Relaxed structures: P4/mmm MnPt(110) on Fd-3m ScNi2(111)

4 cells of MnPt(110) on 3 of ScNi2(111), with [1-12] along [1-21]; the film is strained by +4.8% and −0.6% in the plane and −2.3% along its normal. The learned potential PET-MAD placed the film on the substrate, for up to three pairs of terminations. DFT then relaxed up to 6 Å on each side of the interface, with the rest of the substrate held and the rest of the film rigid, and the same atoms of each slab alone.

The interface (24 Mn, 36 Ni, 24 Pt and 18 Sc atoms), relaxed in r2SCAN+rVV10:
102
Lattice="0 8.3745 0 -7.2525 -4.1872 0 0 0 35.84" pbc="T T F"
Sc -4.833 -0.005 6.913
Sc -7.251 4.183 6.913
Sc -2.416 4.183 6.913
Ni -7.25 -1.398 7.404
Ni -4.832 2.789 7.404
Ni -2.415 6.976 7.404
Sc -7.248 1.393 7.979
Sc -2.413 1.393 7.979
Sc -4.831 5.581 7.979
Ni -6.042 -0.698 9.35
Ni -3.625 3.489 9.35
Ni -1.207 7.676 9.35
Ni -3.631 -0.697 9.35
Ni -4.835 1.389 9.35
Ni 0.001 1.389 9.35
Ni -6.048 3.49 9.35
Ni -1.213 3.49 9.35
Ni -2.417 5.576 9.35
Sc -4.835 -2.792 10.893
Sc -2.418 1.396 10.893
Sc 0 5.583 10.893
Ni -4.836 0.001 11.33
Ni -0.001 0.001 11.33
Ni -2.418 4.188 11.33
Sc -2.417 -1.395 11.831
Sc -4.835 2.792 11.831
Sc 0 2.792 11.831
Ni -4.824 -1.387 13.298
Ni -6.027 0.688 13.296
Ni -3.628 0.682 13.286
Ni -1.193 0.689 13.297
Ni -7.241 2.801 13.284
Ni -2.417 2.786 13.317
Ni -6.046 4.873 13.299
Ni -3.62 4.881 13.313
Ni -1.204 4.886 13.316
Sc -7.239 -1.399 14.777
Sc -2.384 -1.366 14.798
Sc -4.848 2.747 14.798
Ni -4.863 -2.774 15.229
Ni -2.439 1.343 15.237
Ni -7.218 1.442 15.236
Sc -2.488 4.226 15.928
Sc -7.217 4.162 16.137
Sc -4.779 -0.023 16.155
Ni -0.062 4.184 17.045
Ni -3.65 -2.064 17.145
Ni -1.248 2.161 17.05
Ni -4.896 4.202 17.144
Ni -6.123 -2.051 17.167
Ni -5.937 2.009 17.249
Ni -3.558 2.153 17.174
Ni -1.208 6.191 17.183
Ni -2.284 -0.05 17.257
Mn -1.667 3.813 19.042
Mn -5.093 -2.59 19.245
Pt -6.064 0.025 19.175
Mn -3.471 0.654 19.228
Pt -0.587 1.144 19.187
Mn -7.093 2.782 19.212
Pt -4.365 3.173 19.31
Pt -2.475 6.47 19.309
Mn -7.028 -1.463 21.124
Pt -4.317 -0.946 21.212
Mn -1.573 -0.362 21.178
Mn -5.261 1.629 21.174
Pt -2.473 2.216 21.168
Pt -6.122 4.293 21.213
Mn -3.389 4.804 21.165
Pt -0.691 5.314 21.164
Mn -3.398 0.637 23.136
Mn -7.036 2.711 23.136
Mn -1.594 3.772 23.142
Mn -5.213 -2.515 23.15
Pt -6.135 0.091 23.161
Pt -0.677 1.168 23.16
Pt -4.313 3.237 23.15
Pt -2.495 6.391 23.15
Mn -7.033 -1.464 25.116
Pt -4.314 -0.941 25.116
Mn -1.594 -0.417 25.116
Mn -5.22 1.676 25.116
Pt -2.5 2.2 25.116
Pt -6.127 4.293 25.116
Mn -3.407 4.817 25.116
Pt -0.687 5.34 25.116
Mn -5.22 -2.511 27.068
Pt -6.127 0.106 27.068
Mn -3.407 0.63 27.068
Pt -0.687 1.153 27.068
Mn -7.033 2.723 27.068
Pt -4.314 3.247 27.068
Mn -1.594 3.77 27.068
Pt -2.5 6.387 27.068
Mn -7.033 -1.464 29.02
Pt -4.314 -0.941 29.02
Mn -1.594 -0.417 29.02
Mn -5.22 1.676 29.02
Pt -2.5 2.2 29.02
Pt -6.127 4.293 29.02
Mn -3.407 4.817 29.02
Pt -0.687 5.34 29.02

The strained slab of P4/mmm MnPt(110) alone (24 Mn and 24 Pt atoms), relaxed in r2SCAN+rVV10:
48
Lattice="0 8.3745 0 -7.2525 -4.1872 0 0 0 23.04" pbc="T T F"
Mn -4.986 -2.622 6.536
Mn -3.172 0.519 6.536
Mn -6.798 2.612 6.536
Mn -1.359 3.659 6.536
Pt -5.892 -0.005 6.734
Pt -0.453 1.041 6.734
Pt -4.079 3.135 6.734
Pt -2.266 6.275 6.734
Mn -6.799 -1.575 8.566
Pt -4.079 -1.052 8.565
Mn -1.359 -0.528 8.566
Mn -4.986 1.565 8.566
Pt -2.266 2.088 8.565
Pt -5.892 4.182 8.565
Mn -3.172 4.706 8.566
Pt -0.453 5.229 8.565
Mn -4.986 -2.622 10.527
Pt -5.892 -0.005 10.539
Mn -3.172 0.518 10.527
Pt -0.453 1.042 10.539
Mn -6.799 2.612 10.527
Pt -4.079 3.135 10.539
Mn -1.359 3.658 10.527
Pt -2.266 6.276 10.539
Mn -6.799 -1.575 12.496
Pt -4.079 -1.052 12.496
Mn -1.359 -0.529 12.496
Mn -4.986 1.565 12.496
Pt -2.266 2.088 12.496
Pt -5.892 4.182 12.496
Mn -3.172 4.705 12.496
Pt -0.453 5.229 12.496
Mn -4.986 -2.622 14.448
Pt -5.892 -0.005 14.448
Mn -3.172 0.518 14.448
Pt -0.453 1.042 14.448
Mn -6.799 2.612 14.448
Pt -4.079 3.135 14.448
Mn -1.359 3.659 14.448
Pt -2.266 6.276 14.448
Mn -6.799 -1.575 16.4
Pt -4.079 -1.052 16.4
Mn -1.359 -0.529 16.4
Mn -4.986 1.565 16.4
Pt -2.266 2.088 16.4
Pt -5.892 4.182 16.4
Mn -3.172 4.705 16.4
Pt -0.453 5.229 16.4

The interface (24 Mn, 36 Ni, 24 Pt and 18 Sc atoms), relaxed in r2SCAN+rVV10:
102
Lattice="0 8.3745 0 -7.2525 -4.1872 0 0 0 35.84" pbc="T T F"
Ni -6.029 -2.106 7.055
Ni -2.419 0.017 7.055
Ni -6.062 2.082 7.055
Ni -3.611 2.081 7.055
Ni -1.227 2.082 7.055
Ni -4.837 4.204 7.055
Ni -0.002 4.204 7.055
Ni -3.644 6.269 7.055
Ni -1.194 6.269 7.055
Sc -4.836 -0.003 8.179
Sc -2.419 4.185 8.179
Sc -0.001 8.372 8.179
Ni -2.418 -1.397 8.93
Ni -4.836 2.79 8.93
Ni -0.001 2.79 8.93
Sc -2.418 1.394 9.353
Sc -4.835 5.581 9.353
Sc -0.001 5.581 9.353
Ni -7.251 -2.797 10.858
Ni -6.038 -0.695 10.856
Ni -3.629 -0.696 10.859
Ni -1.203 -0.695 10.856
Ni -4.833 1.39 10.858
Ni -6.046 3.491 10.859
Ni -3.621 3.492 10.856
Ni -1.212 3.491 10.859
Ni -2.416 5.577 10.858
Sc -4.825 -2.786 12.311
Sc -2.404 1.389 12.33
Sc -0.001 5.574 12.311
Ni -4.84 -0.009 12.812
Ni -0.008 0.004 12.825
Ni -2.412 4.196 12.812
Sc -7.232 -1.393 13.347
Sc -4.848 2.799 13.281
Sc -2.411 6.962 13.348
Ni -4.823 -1.442 14.76
Ni -6.05 0.694 14.765
Ni -3.632 0.699 14.761
Ni -1.219 0.707 14.802
Ni -7.234 2.775 14.785
Ni -2.421 2.798 14.762
Ni -6.019 4.879 14.784
Ni -3.626 4.894 14.763
Ni -1.162 4.9 14.758
Sc -4.648 2.681 16.235
Sc -2.417 -1.049 16.337
Sc -0.298 2.628 16.336
Ni -7.153 1.386 16.828
Ni -4.772 5.502 16.828
Ni -2.549 1.475 16.902
Sc -5.138 -0.286 17.011
Sc -7.074 4.092 17.047
Sc -2.325 4.595 17.006
Pt -6.264 -2.505 18.929
Pt -0.954 6.691 18.929
Mn -3.62 -2.072 19.011
Mn -5.391 3.126 19.037
Mn -0.011 4.184 19.01
Pt -4.258 0.718 19.099
Mn -1.624 0.947 19.053
Pt -2.739 3.344 19.105
Mn -5.326 -1.022 20.94
Mn -7.159 4.143 20.91
Mn -1.768 5.137 20.943
Pt -2.602 -0.597 21.022
Pt -6.274 1.541 20.992
Pt -0.774 2.565 21.023
Pt -4.464 4.678 20.994
Mn -3.531 2.047 21.187
Pt -6.237 -2.661 22.959
Mn -7.151 -0.042 22.97
Pt -4.448 0.447 23.005
Mn -1.693 0.987 22.976
Mn -5.36 3.104 22.978
Pt -2.603 3.642 23.005
Mn -3.53 6.228 22.971
Pt -0.805 6.746 22.959
Mn -5.332 -1.099 24.944
Pt -2.612 -0.576 24.944
Pt -6.239 1.518 24.944
Mn -3.519 2.041 24.944
Pt -0.799 2.565 24.944
Mn -7.145 4.135 24.944
Pt -4.426 4.658 24.944
Mn -1.706 5.182 24.944
Pt -6.239 -2.669 26.896
Mn -7.145 -0.052 26.896
Pt -4.426 0.471 26.896
Mn -1.706 0.994 26.896
Mn -5.332 3.088 26.896
Pt -2.612 3.611 26.896
Mn -3.519 6.229 26.896
Pt -0.799 6.752 26.896
Mn -5.332 -1.099 28.848
Pt -2.612 -0.576 28.848
Pt -6.239 1.518 28.848
Mn -3.519 2.041 28.848
Pt -0.799 2.565 28.848
Mn -7.145 4.135 28.848
Pt -4.426 4.658 28.848
Mn -1.706 5.182 28.848
